Relaxed surfaces of ZnCNi3 (Pm-3m)

Miller indices refer to the conventional cell with roughly a = 3.7 Å. A slab's termination, or an adsorbate's site, needn't be the most stable one. Unless it was free, the lattice is the bulk crystal's, which may come from another functional.

A (100) slab (4 C, 12 Ni and 4 Zn atoms), relaxed in r2SCAN with the first 10 atoms held:
20
Lattice="3.7322 0 0 0 3.7322 0 0 0 27.0426" pbc="T T F"
Zn 0 0 10.722
Ni 1.866 1.866 10.722
Ni 1.866 0 12.588
Ni 0 1.866 12.588
C 1.866 1.866 12.588
Zn 0 0 14.454
Ni 1.866 1.866 14.454
Ni 1.866 0 16.32
Ni 0 1.866 16.32
C 1.866 1.866 16.32
Ni 1.866 1.866 7.049
Zn 0 0 7.067
C 1.866 1.866 8.821
Ni 1.866 0 8.909
Ni 0 1.866 8.909
Zn 0 0 18.151
Ni 1.866 1.866 18.175
Ni 1.866 0 19.889
Ni 0 1.866 19.889
C 1.866 1.866 20.143

A (111) slab (12 C, 36 Ni and 12 Zn atoms), relaxed in r2SCAN:
60
Lattice="5.2781 0 0 0 9.1419 0 0 0 26.9086" pbc="T T F"
C 0 9.117 7.192
Ni 1.202 0.969 8.015
Ni 4.076 0.969 8.015
Zn 2.639 7.438 8.002
Zn 0 3.173 8.073
Ni 1.389 5.291 8.181
Ni 3.889 5.291 8.181
Ni 0 7.685 8.177
Ni 2.639 3.193 8.284
C 2.639 1.563 9.068
C 0 6.007 9.078
Ni 2.639 8.999 9.887
Zn 2.639 4.586 10.252
Ni 1.262 6.889 10.266
Ni 4.017 6.889 10.266
Zn 0 9.121 10.27
Ni 1.358 2.093 10.369
Ni 3.921 2.093 10.369
Ni 0 4.669 10.384
C 0 3.015 11.237
C 2.639 7.702 11.229
Ni 1.332 3.807 12.343
Ni 3.946 3.807 12.343
Ni 2.639 6.088 12.301
Ni 0 1.534 12.449
Zn 2.639 1.452 12.433
Zn 0 6.103 12.409
Ni 1.319 8.294 12.436
Ni 3.959 8.294 12.436
C 2.639 4.589 13.437
C 0 9.124 13.472
Ni 2.639 3.037 14.459
Zn 0 3.119 14.476
Ni 1.32 5.419 14.472
Ni 3.958 5.419 14.472
Zn 2.639 7.61 14.5
Ni 1.307 0.764 14.566
Ni 3.971 0.764 14.566
Ni 0 7.625 14.608
C 2.639 1.556 15.671
C 0 6.011 15.68
Ni 1.281 2.478 16.54
Ni 3.997 2.478 16.54
Ni 2.639 9.044 16.524
Zn 2.639 4.592 16.638
Ni 1.377 6.824 16.643
Ni 3.901 6.824 16.643
Zn 0 9.126 16.657
Ni 0 4.714 17.022
C 0 3.008 17.841
C 2.639 7.706 17.83
Ni 0 1.378 18.624
Ni 2.639 6.028 18.731
Ni 1.25 8.421 18.727
Ni 4.028 8.421 18.727
Zn 2.639 1.397 18.835
Ni 1.437 3.602 18.894
Ni 3.841 3.602 18.894
Zn 0 6.275 18.907
C 2.639 4.596 19.716

A (310) slab (18 C, 54 Ni and 18 Zn atoms), relaxed in r2SCAN:
90
Lattice="7.4643 0 0 0 11.8021 0 0 0 24.6019" pbc="T T F"
Ni 5.598 4.087 7.345
Ni 1.866 9.265 7.309
C 5.598 2.313 7.494
C 1.866 2.279 7.575
Zn 3.914 8.06 7.647
Zn 7.282 8.06 7.647
Ni 0.035 2.299 7.788
Ni 3.698 2.299 7.788
Ni 5.598 6.419 8.244
Ni 1.866 6.831 8.175
Ni 5.598 0.629 8.322
Ni 1.866 0.618 8.363
Zn 0.09 4.813 8.578
Zn 3.642 4.813 8.578
C 1.866 10.557 8.557
C 5.598 10.625 8.629
Ni 3.742 10.645 8.825
Ni 7.455 10.645 8.825
Ni 1.866 2.947 9.331
Ni 5.598 8.884 9.294
Ni 5.598 2.828 9.416
Ni 1.866 8.966 9.66
C 1.866 7.135 9.933
C 5.598 7.095 9.914
Zn 3.735 1.158 10.002
Zn 7.462 1.158 10.002
Ni 3.738 7.063 10.081
Ni 7.459 7.063 10.081
Ni 1.866 5.298 10.279
Ni 1.866 11.246 10.534
Ni 5.598 11.163 10.539
Ni 5.598 5.356 10.615
Ni 0.008 3.624 11.057
C 1.866 3.607 11.096
Ni 3.725 3.624 11.057
C 5.598 3.551 11.094
Zn 3.753 9.455 11.183
Zn 7.443 9.455 11.183
Ni 5.598 1.75 11.681
Ni 1.866 1.796 11.692
Ni 5.598 7.76 11.703
Ni 1.866 7.639 11.761
Ni 0 0 12.301
C 1.866 0.017 12.284
Ni 3.732 0 12.301
Zn 0 5.901 12.301
Zn 3.732 5.901 12.301
C 5.598 11.785 12.317
Ni 5.598 4.163 12.841
Ni 1.866 4.042 12.899
Ni 5.598 10.006 12.91
Ni 1.866 10.052 12.921
Zn 0.021 2.347 13.419
Zn 3.711 2.347 13.419
Ni 3.74 8.178 13.545
C 5.598 8.195 13.506
Ni 7.457 8.178 13.545
C 1.866 8.251 13.508
Ni 1.866 6.446 13.987
Ni 1.866 0.639 14.063
Ni 5.598 0.557 14.068
Ni 5.598 6.504 14.323
Ni 0.005 4.739 14.52
Ni 3.727 4.739 14.52
Zn 0.003 10.644 14.6
Zn 3.729 10.644 14.6
C 1.866 4.707 14.688
C 5.598 4.667 14.669
Ni 5.598 2.836 14.942
Ni 1.866 8.974 15.186
Ni 1.866 2.918 15.307
Ni 5.598 8.855 15.271
Ni 0.01 1.157 15.777
Ni 3.723 1.157 15.777
C 1.866 1.177 15.973
C 5.598 1.245 16.045
Zn 3.822 6.989 16.024
Zn 7.374 6.989 16.024
Ni 5.598 11.184 16.239
Ni 1.866 11.173 16.28
Ni 5.598 4.971 16.427
Ni 1.866 5.383 16.358
Ni 3.767 9.503 16.814
Ni 7.43 9.503 16.814
Zn 0.182 3.743 16.955
Zn 3.55 3.743 16.955
C 5.598 9.523 17.027
C 1.866 9.489 17.108
Ni 5.598 2.537 17.293
Ni 1.866 7.715 17.257

A (210) slab (7 C, 21 Ni and 7 Zn atoms), relaxed in r2SCAN with the first 12 atoms held:
35
Lattice="3.7322 0 0 0 8.3454 0 0 0 25.6635" pbc="T T F"
Ni 1.866 2.504 11.163
Zn 0 6.676 11.163
Ni 0 0.835 11.997
C 1.866 0.835 11.997
Ni 1.866 5.007 11.997
Zn 0 3.338 12.832
Ni 1.866 7.511 12.832
Ni 1.866 1.669 13.666
Ni 0 5.842 13.666
C 1.866 5.842 13.666
Zn 0 0 14.501
Ni 1.866 4.173 14.501
Ni 1.866 6.235 7.287
Zn 0 4.865 7.892
Ni 1.866 0.99 8.161
C 1.866 7.568 8.48
Ni 1.866 3.479 8.632
Ni 0 7.504 8.753
Zn 0 1.812 9.423
Ni 1.866 5.899 9.634
C 1.866 4.17 10.286
Ni 1.866 8.271 10.379
Ni 0 4.187 10.461
Ni 0 2.509 15.279
C 1.866 2.465 15.34
Ni 1.866 6.782 15.287
Zn 0 5.026 16.063
Ni 1.866 0.826 16.321
Ni 1.866 3.32 17.014
Ni 0 7.496 16.965
C 1.866 7.514 17.126
Ni 1.866 5.745 17.573
Zn 0 1.756 17.664
Ni 0 4.209 18.422
C 1.866 4.26 18.654
